Relaxed structures: R-3c LaCuO3(10-14) on P63/mcm Zr5Si3(10-10)

1 cell of LaCuO3(10-14) on 1 of Zr5Si3(10-10), with [1-210] along [0001]; the film is strained by +3.9% and +1.5% in the plane and −1.8% along its normal. The learned potential PET-MAD placed the film on the substrate, for up to three pairs of terminations. DFT then relaxed up to 6 Å on each side of the interface, with the rest of the substrate held and the rest of the film rigid, and the same atoms of each slab alone.

The interface (10 Cu, 10 La, 30 O, 12 Si and 20 Zr atoms), relaxed in r2SCAN+rVV10:
82
Lattice="5.5519 0 0 0 7.9853 0 0 0 40.32" pbc="T T F"
Zr 4.162 2.934 6.923
Zr 1.386 5.057 6.923
Zr 0.003 0.003 7.355
Zr 2.774 0.003 7.352
Si 1.391 2.45 7.633
Si 4.166 5.539 7.63
Si 4.165 1.529 9.28
Si 1.39 6.458 9.279
Zr 0 3.994 9.617
Zr 2.776 3.995 9.616
Zr 1.387 1.022 10.196
Zr 4.162 6.963 10.195
Zr 4.164 2.027 11.939
Si 1.388 3.107 11.939
Si 4.164 4.878 11.939
Zr 1.388 5.958 11.939
Zr 1.388 1.014 13.695
Zr 4.164 6.972 13.695
Zr 5.547 3.996 14.228
Zr 2.774 3.987 14.269
Si 1.395 6.422 14.648
Si 4.161 1.558 14.655
Si 1.342 2.395 16.081
Si 4.181 5.563 16.131
Zr 2.772 7.981 16.584
Zr 5.539 7.968 16.591
Zr 4.159 2.998 17.197
Zr 1.392 4.972 17.157
O 2.752 3.989 18.529
Si 4.202 0.808 18.826
Si 1.34 7.148 18.835
Zr 1.453 2.188 18.852
Zr 4.051 5.825 19.051
O 4.132 7.763 20.195
O 1.365 2.442 20.766
O 4.274 5.071 20.794
Cu 5.349 6.932 21.528
Cu 5.283 2.472 21.677
La 2.505 0.494 22.031
La 2.356 4.402 22.012
O 3.706 2.43 22.61
O 1.261 6.449 22.597
O 4.072 7.062 23.154
O 0.84 2.921 23.346
O 2.757 4.701 24.395
Cu 2.471 6.697 24.426
O 2.134 0.702 24.467
Cu 2.406 2.696 24.493
La 5.2 0.678 24.67
La 5.214 4.666 24.677
O 3.964 2.522 25.613
O 0.9 6.496 25.616
O 1.151 2.975 26.015
O 3.718 6.938 25.959
La 2.436 0.756 27.169
O 5.496 0.755 27.169
Cu 5.208 2.753 27.169
La 2.428 4.748 27.169
O 4.92 4.749 27.168
Cu 5.209 6.745 27.169
O 3.667 2.552 28.347
O 1.198 6.546 28.348
O 0.882 2.999 28.69
O 3.986 6.99 28.692
O 2.158 0.811 29.842
La 5.201 0.799 29.828
Cu 2.415 2.799 29.815
O 2.708 4.805 29.842
La 5.217 4.791 29.828
Cu 2.451 6.792 29.814
O 3.94 2.631 30.855
O 0.929 6.623 30.856
O 1.139 3.063 31.515
O 3.727 7.058 31.517
La 2.392 0.93 32.447
O 5.466 0.895 32.397
La 2.475 4.924 32.446
O 4.956 4.89 32.395
Cu 5.056 2.905 32.473
Cu 5.363 6.898 32.475
O 3.458 2.826 33.408
O 1.405 6.817 33.414

The strained slab of R-3c LaCuO3(10-14) alone (10 Cu, 10 La and 30 O atoms), relaxed in r2SCAN+rVV10:
50
Lattice="5.5519 0 0 0 7.9853 0 0 0 25.6" pbc="T T F"
O 1.364 2.647 6.573
O 3.462 6.64 6.573
La 2.37 0.556 7.536
Cu 5.333 2.58 7.507
La 2.455 4.549 7.536
Cu 5.044 6.573 7.508
O 5.408 0.591 7.606
O 4.969 4.585 7.606
O 3.687 2.44 8.476
O 1.14 6.433 8.478
O 0.899 2.794 9.13
O 3.923 6.786 9.131
O 2.181 0.662 10.143
La 5.192 0.668 10.136
O 2.641 4.652 10.143
La 5.181 4.659 10.137
Cu 2.439 2.663 10.165
Cu 2.382 6.656 10.166
O 4.007 2.496 11.27
O 0.812 6.49 11.27
O 1.236 2.863 11.684
O 3.58 6.856 11.685
La 2.413 0.726 12.787
O 5.472 0.724 12.787
Cu 5.184 2.722 12.788
La 2.404 4.718 12.787
O 4.896 4.718 12.786
Cu 5.185 6.714 12.787
O 3.644 2.521 13.965
O 1.175 6.516 13.966
O 0.858 2.968 14.308
O 3.962 6.96 14.31
La 5.178 0.768 15.446
Cu 2.391 2.768 15.433
La 5.193 4.761 15.447
Cu 2.428 6.761 15.432
O 2.135 0.781 15.46
O 2.685 4.775 15.46
O 3.916 2.6 16.473
O 0.906 6.593 16.474
O 1.115 3.033 17.134
O 3.704 7.028 17.135
O 5.442 0.865 18.015
O 4.933 4.859 18.013
La 2.369 0.899 18.065
Cu 5.032 2.874 18.091
La 2.452 4.894 18.064
Cu 5.339 6.867 18.093
O 3.435 2.795 19.026
O 1.381 6.786 19.032

The interface (10 Cu, 10 La, 30 O, 12 Si and 20 Zr atoms), relaxed in r2SCAN+rVV10:
82
Lattice="5.5519 0 0 0 7.9853 0 0 0 40.32" pbc="T T F"
Si 1.388 2.424 7.031
Si 4.164 5.566 7.035
Zr 0.004 0.004 7.388
Zr 2.769 0.005 7.392
Zr 4.163 2.988 7.873
Zr 1.382 5.007 7.867
Si 4.164 0.918 9.647
Si 1.386 7.067 9.647
Zr 1.387 1.976 9.706
Zr 4.162 6.011 9.708
Zr 4.16 2.982 11.422
Zr 1.387 5.004 11.422
Zr 0 0 11.971
Zr 2.776 0 11.971
Si 1.388 2.439 12.357
Si 4.164 5.546 12.357
Si 4.164 1.554 13.891
Si 1.388 6.432 13.891
Zr 0 3.993 14.276
Zr 2.776 3.993 14.276
Zr 1.375 0.995 14.822
Zr 4.172 6.986 14.803
Si 1.31 3.077 16.542
Si 4.237 4.915 16.531
Zr 4.161 2.046 16.58
Zr 1.373 5.96 16.585
Zr 4.113 6.931 18.443
Zr 1.427 1.126 18.532
Zr 2.77 4.022 18.658
Si 4.285 1.533 19.2
Si 1.252 6.496 19.22
Zr 5.539 4.031 19.517
O 1.717 2.71 19.842
O 3.823 5.381 19.8
O 5.491 4.03 21.496
Cu 0.301 6.261 21.503
Cu 0.137 2.039 21.688
O 0.548 0.2 21.886
La 2.931 0.035 22.063
La 2.974 4.092 22.12
O 4.082 1.954 22.887
O 1.681 5.843 22.944
O 4.382 6.278 22.901
O 1.468 2.44 23.144
O 2.631 0.092 24.433
Cu 2.939 2.129 24.44
Cu 2.942 6.11 24.43
La 0.14 0.03 24.492
O 3.28 4.164 24.481
La 0.214 4.068 24.558
O 4.512 1.896 25.576
O 1.389 5.907 25.642
O 4.234 6.383 25.821
O 1.708 2.379 25.887
O 0.46 0.154 27.094
La 2.953 0.155 27.094
Cu 0.173 2.152 27.095
La 2.944 4.148 27.094
O 5.437 4.148 27.093
Cu 0.174 6.144 27.095
O 4.184 1.951 28.273
O 1.715 5.945 28.273
O 1.399 2.398 28.615
O 4.502 6.389 28.617
Cu 2.931 2.198 29.74
Cu 2.968 6.191 29.739
La 0.166 0.198 29.753
O 2.675 0.211 29.767
La 0.181 4.19 29.754
O 3.225 4.204 29.768
O 4.456 2.03 30.78
O 1.446 6.022 30.781
O 1.656 2.462 31.441
O 4.244 6.457 31.442
O 0.43 0.294 32.323
O 5.473 4.289 32.32
La 2.909 0.329 32.372
Cu 0.02 2.304 32.398
La 2.992 4.323 32.371
Cu 0.327 6.297 32.401
O 3.975 2.225 33.333
O 1.921 6.216 33.339

The interface (10 Cu, 10 La, 30 O, 12 Si and 20 Zr atoms), relaxed in r2SCAN+rVV10:
82
Lattice="5.5519 0 0 0 7.9853 0 0 0 40.32" pbc="T T F"
Si 1.388 2.424 7
Si 4.164 5.566 7.005
Zr 0.004 0.004 7.358
Zr 2.769 0.005 7.362
Zr 4.163 2.988 7.843
Zr 1.382 5.007 7.837
Si 4.164 0.918 9.617
Si 1.386 7.067 9.616
Zr 1.387 1.976 9.676
Zr 4.162 6.011 9.677
Zr 4.16 2.982 11.392
Zr 1.387 5.004 11.392
Zr 0 0 11.941
Zr 2.776 0 11.941
Si 1.388 2.439 12.326
Si 4.164 5.546 12.326
Si 4.164 1.554 13.861
Si 1.388 6.432 13.861
Zr 0 3.993 14.246
Zr 2.776 3.993 14.246
Zr 1.395 0.997 14.784
Zr 4.155 6.99 14.779
Si 1.454 3.075 16.505
Si 4.091 4.917 16.499
Zr 1.397 5.947 16.548
Zr 4.15 2.041 16.573
Zr 1.354 1.095 18.466
Zr 4.212 6.901 18.454
Zr 5.548 4.015 18.627
Si 4.038 1.517 19.233
Si 1.514 6.478 19.163
Zr 2.774 3.991 19.535
O 1.051 2.681 19.759
O 4.488 5.339 19.79
Cu 3.067 1.636 21.475
O 2.712 3.995 21.503
Cu 2.903 5.914 21.713
O 3.306 7.718 21.935
La 0.195 3.751 22.118
La 0.123 7.779 22.091
O 1.422 1.677 22.623
O 4.399 5.515 23.024
O 4.287 2.145 23.098
O 1.469 5.987 23.113
Cu 0.149 1.83 24.439
O 0.483 3.739 24.503
Cu 0.096 5.8 24.47
La 2.875 7.716 24.538
O 5.364 7.902 24.451
La 2.972 3.737 24.556
O 1.658 1.568 25.574
O 4.137 5.609 25.647
O 4.33 2.093 25.904
O 1.377 6.092 25.875
Cu 2.901 1.866 27.125
La 0.12 3.862 27.125
O 2.613 3.862 27.124
Cu 2.902 5.858 27.125
La 0.129 7.855 27.124
O 3.188 7.853 27.124
O 1.36 1.665 28.303
O 4.443 5.66 28.303
O 4.165 2.12 28.502
O 1.674 6.136 28.649
Cu 0.114 1.913 29.745
La 2.885 3.929 29.743
O 0.421 3.891 29.751
Cu 0.139 5.902 29.765
La 2.833 7.948 29.819
O 5.397 7.914 29.799
O 4.17 5.716 30.812
O 4.262 2.143 30.928
O 1.494 1.705 31.289
O 1.365 6.114 31.438
La 0.014 3.943 32.341
O 2.587 3.93 32.349
O 3.088 7.904 32.315
Cu 3.002 1.941 32.425
Cu 2.966 5.908 32.422
La 5.476 7.919 32.419
O 4.588 2.009 33.401
O 4.574 5.848 33.353

The strained slab of R-3c LaCuO3(10-14) alone (10 Cu, 10 La and 30 O atoms), relaxed in r2SCAN+rVV10:
50
Lattice="5.5519 0 0 0 7.9853 0 0 0 25.6" pbc="T T F"
O 4.556 1.907 6.549
O 4.569 5.742 6.5
Cu 2.977 1.842 7.485
Cu 3.001 5.81 7.466
La 5.481 7.813 7.487
La 0.004 3.819 7.58
O 2.636 3.824 7.603
O 3.106 7.826 7.607
O 1.385 1.655 8.464
O 1.473 6.016 8.555
O 4.261 5.587 8.998
O 4.196 2.04 9.099
La 2.835 7.783 10.091
O 5.391 7.814 10.089
Cu 0.144 1.843 10.159
La 2.889 3.819 10.184
O 0.41 3.858 10.187
Cu 0.117 5.831 10.161
O 1.665 1.604 11.278
O 4.21 5.625 11.465
O 1.45 6.119 11.501
O 4.436 2.057 11.653
Cu 2.902 1.878 12.796
La 0.121 3.874 12.796
O 2.614 3.874 12.795
Cu 2.903 5.871 12.796
La 0.13 7.867 12.795
O 3.189 7.865 12.795
O 1.361 1.677 13.974
O 4.444 5.672 13.974
O 4.167 2.132 14.173
O 1.675 6.148 14.32
Cu 0.115 1.925 15.416
O 0.422 3.903 15.422
La 2.886 3.941 15.414
Cu 0.14 5.914 15.436
O 5.398 7.926 15.47
La 2.834 7.96 15.49
O 4.171 5.728 16.483
O 4.263 2.155 16.599
O 1.495 1.718 16.96
O 1.366 6.126 17.109
O 2.588 3.942 18.02
La 0.015 3.955 18.012
O 3.089 7.916 17.986
Cu 3.003 1.953 18.096
Cu 2.967 5.921 18.093
La 5.477 7.931 18.09
O 4.576 5.86 19.024
O 4.59 2.021 19.072
